Relaxed structures: P63/mmc Zr(0001) on Cmcm TaB(111)

7 cells of Zr(0001) on 3 of TaB(111), with [1-100] along [11-2]; the film is strained by +0.1% and −4.0% in the plane and +1.2% along its normal. The learned potential PET-MAD placed the film on the substrate, for up to three pairs of terminations. DFT then relaxed up to 6 Å on each side of the interface, with the rest of the substrate held and the rest of the film rigid, and the same atoms of each slab alone.

The interface (B36Ta36Zr35), relaxed in r2SCAN+rVV10:
107
Lattice="3.3637 4.4779 0 -10.2643 4.4779 0 0 0 38.4" pbc="T T F"
B -7.855 3.885 7.179
B -3.312 3.885 7.179
B 1.23 3.886 7.179
Ta -10.133 4.509 7.321
Ta -5.591 4.509 7.321
Ta -1.048 4.509 7.321
Ta -2.131 1.805 7.765
B -4.402 2.53 7.754
B 0.141 2.53 7.754
Ta -7.853 6.283 7.765
Ta -3.31 6.283 7.765
B -5.581 7.008 7.754
B -5.508 3.244 9.285
B -0.965 3.244 9.285
B -6.687 7.722 9.285
Ta -7.779 3.955 9.497
Ta -3.237 3.955 9.497
Ta 1.306 3.955 9.497
Ta 0.21 1.232 9.906
Ta -5.511 5.71 9.906
Ta -0.969 5.71 9.906
B -2.062 1.944 10.103
B -7.784 6.422 10.103
B -3.241 6.422 10.103
B -3.163 2.656 11.481
B 1.38 2.656 11.481
B -4.341 7.134 11.481
Ta -5.434 3.373 11.663
Ta -0.891 3.373 11.663
Ta -6.613 7.851 11.663
Ta -7.707 5.127 12.115
Ta -3.164 5.127 12.115
Ta 1.379 5.127 12.115
B 0.286 1.364 12.302
B -5.436 5.842 12.302
B -0.893 5.842 12.302
B -0.806 2.087 13.665
B -6.528 6.565 13.665
B -1.985 6.565 13.665
Ta -3.078 2.802 13.852
Ta 1.465 2.802 13.852
Ta -4.256 7.28 13.852
Ta -9.897 4.558 14.311
Ta -5.349 4.553 14.284
Ta -0.797 4.554 14.32
B -7.623 5.28 14.479
B -3.074 5.269 14.486
B 1.465 5.277 14.51
B -4.166 5.981 15.839
B -2.99 1.513 15.907
B -8.72 5.998 15.877
Ta -6.443 6.697 16.041
Ta -1.894 6.695 16.047
Ta -0.732 2.229 16.085
Ta -7.533 3.995 16.466
Ta -2.982 3.982 16.497
Ta 1.548 3.977 16.538
B -5.253 4.708 16.64
B -9.808 4.706 16.68
B -0.715 4.701 16.711
B -0.631 0.912 18.143
B -6.329 5.426 18.121
B -1.841 5.409 18.114
Ta -8.645 6.098 18.244
Ta -4.105 6.163 18.185
Ta -2.931 1.62 18.355
Ta -5.201 3.391 18.545
Ta -6.34 7.856 18.615
Ta -0.691 3.389 18.689
B -7.378 4.107 18.765
B -2.941 4.127 18.864
B 1.679 4.054 18.968
Zr -2.16 5.874 20.616
Zr -0.427 1.05 20.673
Zr -5.326 5.153 20.729
Zr -8.028 3.594 20.992
Zr -7.841 6.967 20.995
Zr -2.896 3.002 21.09
Zr 0.226 4.397 21.202
Zr -6.088 3.554 23.492
Zr -3.289 4.931 23.474
Zr -8.661 5.48 23.54
Zr -0.861 2.842 23.569
Zr 2.131 4.205 23.613
Zr -5.754 6.707 23.585
Zr -0.409 6.121 23.704
Zr -0.282 1.13 26.175
Zr -2.734 3.049 26.175
Zr -8.095 3.689 26.175
Zr 0.173 4.329 26.175
Zr -5.187 4.968 26.175
Zr -2.279 6.248 26.175
Zr -7.639 6.888 26.175
Zr -0.881 2.875 28.813
Zr -6.241 3.514 28.813
Zr 2.027 4.154 28.813
Zr -3.333 4.794 28.813
Zr -8.693 5.434 28.813
Zr -0.425 6.073 28.813
Zr -5.785 6.713 28.813
Zr -0.339 1.13 31.258
Zr -2.791 3.049 31.258
Zr -8.151 3.688 31.258
Zr 0.117 4.328 31.258
Zr -5.243 4.968 31.258
Zr -2.335 6.247 31.258
Zr -7.695 6.887 31.258

The strained slab of P63/mmc Zr(0001) alone (Zr35), relaxed in r2SCAN+rVV10:
35
Lattice="3.3637 4.4779 0 -10.2643 4.4779 0 0 0 24" pbc="T T F"
Zr -0.267 1.137 6.903
Zr -2.719 3.057 6.906
Zr -8.083 3.698 6.907
Zr 0.188 4.337 6.906
Zr -5.169 4.975 6.905
Zr -2.265 6.255 6.904
Zr -7.626 6.894 6.904
Zr -0.869 2.908 9.346
Zr -6.229 3.547 9.348
Zr 2.04 4.189 9.348
Zr -3.321 4.828 9.346
Zr -8.681 5.469 9.344
Zr -0.415 6.106 9.348
Zr -5.774 6.746 9.348
Zr -0.3 1.142 12.001
Zr -2.752 3.061 12.001
Zr -8.112 3.701 12.001
Zr 0.156 4.34 12.001
Zr -5.204 4.98 12.001
Zr -2.296 6.26 12.001
Zr -7.656 6.899 12.001
Zr -0.899 2.886 14.638
Zr -6.259 3.526 14.638
Zr 2.009 4.166 14.638
Zr -3.351 4.806 14.638
Zr -8.711 5.445 14.638
Zr -0.443 6.085 14.638
Zr -5.803 6.725 14.638
Zr -0.356 1.141 17.083
Zr -2.808 3.061 17.083
Zr -8.168 3.7 17.083
Zr 0.099 4.34 17.083
Zr -5.261 4.98 17.083
Zr -2.353 6.259 17.083
Zr -7.713 6.899 17.083
